Relaxed structures: HfPd2Sn

In HfPd2Sn, every Hf atom was replaced by Mg, Ti or Cu. Each began in the structure of HfPd2Sn, and the atoms and the lattice relaxed within its symmetry.

HfPd2Sn (Fm-3m), relaxed in PBEsol+D3(BJ)-ATM (our DFT code):
{"group": "Fm-3m", "cell": {"a": 6.465}, "sites": [["Hf", "4a", 0, 0, 0], ["Pd", "8c", 0.25, 0.25, 0.25], ["Sn", "4b", 0, 0, 0.5]]}

HfPd2Sn (Fm-3m), relaxed in r2SCAN-L (VASP):
{"group": "Fm-3m", "cell": {"a": 6.585}, "sites": [["Hf", "4a", 0, 0, 0], ["Pd", "8c", 0.25, 0.25, 0.25], ["Sn", "4b", 0, 0, 0.5]]}

MgPd2Sn (Fm-3m), relaxed in PBEsol+D3(BJ)-ATM (our DFT code):
{"group": "Fm-3m", "cell": {"a": 6.344}, "sites": [["Mg", "4a", 0, 0, 0], ["Pd", "8c", 0.25, 0.25, 0.25], ["Sn", "4b", 0, 0, 0.5]]}

MgPd2Sn (Fm-3m), relaxed in r2SCAN-L (VASP):
{"group": "Fm-3m", "cell": {"a": 6.475}, "sites": [["Mg", "4a", 0, 0, 0], ["Pd", "8c", 0.25, 0.25, 0.25], ["Sn", "4b", 0, 0, 0.5]]}

TiPd2Sn (Fm-3m), relaxed in PBEsol+D3(BJ)-ATM (our DFT code):
{"group": "Fm-3m", "cell": {"a": 6.321}, "sites": [["Pd", "8c", 0.25, 0.25, 0.25], ["Sn", "4b", 0, 0, 0.5], ["Ti", "4a", 0, 0, 0]]}

TiPd2Sn (Fm-3m), relaxed in r2SCAN-L (VASP):
{"group": "Fm-3m", "cell": {"a": 6.451}, "sites": [["Pd", "8c", 0.25, 0.25, 0.25], ["Sn", "4b", 0, 0, 0.5], ["Ti", "4a", 0, 0, 0]]}

CuPd2Sn (Fm-3m), unstable to distortion according to a learned potential, relaxed in PBEsol+D3(BJ)-ATM (our DFT code):
{"group": "Fm-3m", "cell": {"a": 6.173}, "sites": [["Cu", "4a", 0, 0, 0], ["Pd", "8c", 0.25, 0.25, 0.25], ["Sn", "4b", 0, 0, 0.5]]}

CuPd2Sn (Fm-3m), unstable to distortion according to a learned potential, relaxed in r2SCAN-L (VASP):
{"group": "Fm-3m", "cell": {"a": 6.312}, "sites": [["Cu", "4a", 0, 0, 0], ["Pd", "8c", 0.25, 0.25, 0.25], ["Sn", "4b", 0, 0, 0.5]]}

CuPd2Sn (Fm-3m), held on the lattice of HfPd2Sn, relaxed in r2SCAN (our DFT code):
{"group": "Fm-3m", "cell": {"a": 6.56}, "sites": [["Cu", "4a", 0, 0, 0], ["Pd", "8c", 0.25, 0.25, 0.25], ["Sn", "4b", 0, 0, 0.5]]}

CuPd2Sn (Fm-3m), held on the lattice of HfPd2Sn, relaxed in PBEsol (GPAW):
{"group": "Fm-3m", "cell": {"a": 6.521}, "sites": [["Cu", "4a", 0, 0, 0], ["Pd", "8c", 0.25, 0.25, 0.25], ["Sn", "4b", 0, 0, 0.5]]}

CuPd2Sn (Fm-3m), held on the lattice of HfPd2Sn, relaxed in PBEsol+D3(BJ)-ATM (our DFT code):
{"group": "Fm-3m", "cell": {"a": 6.465}, "sites": [["Cu", "4a", 0, 0, 0], ["Pd", "8c", 0.25, 0.25, 0.25], ["Sn", "4b", 0, 0, 0.5]]}

CuPd2Sn (Fm-3m), held on the lattice of HfPd2Sn, relaxed in r2SCAN-L (VASP):
{"group": "Fm-3m", "cell": {"a": 6.585}, "sites": [["Cu", "4a", 0, 0, 0], ["Pd", "8c", 0.25, 0.25, 0.25], ["Sn", "4b", 0, 0, 0.5]]}

CuPd2Sn (Fm-3m), held on the lattice of HfPd2Sn, relaxed in HSE06 (our DFT code):
{"group": "Fm-3m", "cell": {"a": 6.56}, "sites": [["Cu", "4a", 0, 0, 0], ["Pd", "8c", 0.25, 0.25, 0.25], ["Sn", "4b", 0, 0, 0.5]]}
